Relaxed structures: P-6m2 ZrTe(10-10) on P63/mmc Ti(10-11)

3 cells of ZrTe(10-10) on 3 of Ti(10-11), with [1-213] along [2-1-1-3]; the film is strained by +4.8% and +0.8% in the plane and −2.6% along its normal. The learned potential PET-MAD placed the film on the substrate, for up to three pairs of terminations. DFT then relaxed up to 6 Å on each side of the interface, with the rest of the substrate held and the rest of the film rigid, and the same atoms of each slab alone.

The interface (12 Te, 36 Ti and 12 Zr atoms), relaxed in r2SCAN+rVV10:
60
Lattice="1.465 5.2863 0 -8.79 0 0 0 0 38.4" pbc="T T F"
Ti -5.869 5.172 7.482
Ti -2.938 5.172 7.482
Ti -0.008 5.172 7.482
Ti -7.336 2.736 7.868
Ti -4.406 2.736 7.868
Ti -1.476 2.736 7.868
Ti -5.859 1.008 9.51
Ti -2.929 1.008 9.51
Ti 0.001 1.008 9.51
Ti -5.864 3.883 9.941
Ti -2.934 3.883 9.941
Ti -0.004 3.883 9.941
Ti -7.326 2.244 11.775
Ti -4.396 2.244 11.775
Ti -1.466 2.244 11.775
Ti -7.325 5.09 12.144
Ti -4.395 5.09 12.144
Ti -1.465 5.09 12.144
Ti -5.86 3.461 13.999
Ti -2.93 3.461 13.999
Ti 0 3.461 13.999
Ti -7.271 1.002 14.342
Ti -1.378 1.007 14.33
Ti -4.37 0.981 14.371
Ti -7.279 4.661 16.249
Ti -4.539 4.596 16.266
Ti -1.315 5.036 16.371
Ti 0.164 2.178 16.504
Ti -5.663 2.069 16.612
Ti -2.58 2.574 16.588
Ti -1.297 0.896 18.517
Ti -3.107 5.16 18.508
Ti -7.21 0.802 18.558
Ti -0.89 3.574 18.593
Ti -6.694 3.48 18.669
Ti -3.899 2.478 18.844
Te -2.978 0.491 20.687
Te 0.426 2.281 20.692
Te -4.912 4.278 20.692
Zr -5.602 1.583 21.685
Zr -2.29 3.173 21.696
Zr 1.17 4.941 21.692
Te -3.219 5.011 23.845
Te -1.255 1.439 23.852
Te -6.64 3.249 23.867
Zr -7.356 0.598 24.886
Zr -3.94 2.362 24.862
Zr -0.547 4.096 24.879
Te -2.97 0.589 27.008
Te 0.449 2.351 27.008
Te -4.923 4.113 27.008
Zr -5.653 1.472 28.021
Zr -2.235 3.234 28.021
Zr 1.184 4.996 28.021
Zr -2.947 0.567 29.911
Zr 0.471 2.329 29.911
Zr -4.9 4.092 29.911
Te -5.635 1.451 31.023
Te -2.217 3.213 31.023
Te 1.202 4.976 31.023

The strained slab of P-6m2 ZrTe(10-10) alone (12 Te and 12 Zr atoms), relaxed in r2SCAN+rVV10:
24
Lattice="1.465 5.2863 0 -8.79 0 0 0 0 24" pbc="T T F"
Te -2.866 0.467 6.739
Te 0.553 2.229 6.737
Te -4.817 3.991 6.739
Zr -5.549 1.348 7.946
Zr -2.133 3.109 7.944
Zr 1.286 4.872 7.945
Te -1.151 1.348 10.072
Te -6.522 3.112 10.072
Te -3.104 4.873 10.071
Zr -7.255 0.468 11.11
Zr -3.836 2.229 11.109
Zr -0.417 3.992 11.11
Te -2.858 0.467 13.248
Te 0.56 2.229 13.248
Te -4.811 3.991 13.248
Zr -5.542 1.35 14.261
Zr -2.123 3.112 14.261
Zr 1.295 4.874 14.261
Zr -2.836 0.445 16.15
Zr 0.583 2.208 16.15
Zr -4.789 3.97 16.15
Te -5.524 1.329 17.263
Te -2.105 3.091 17.263
Te 1.313 4.854 17.263
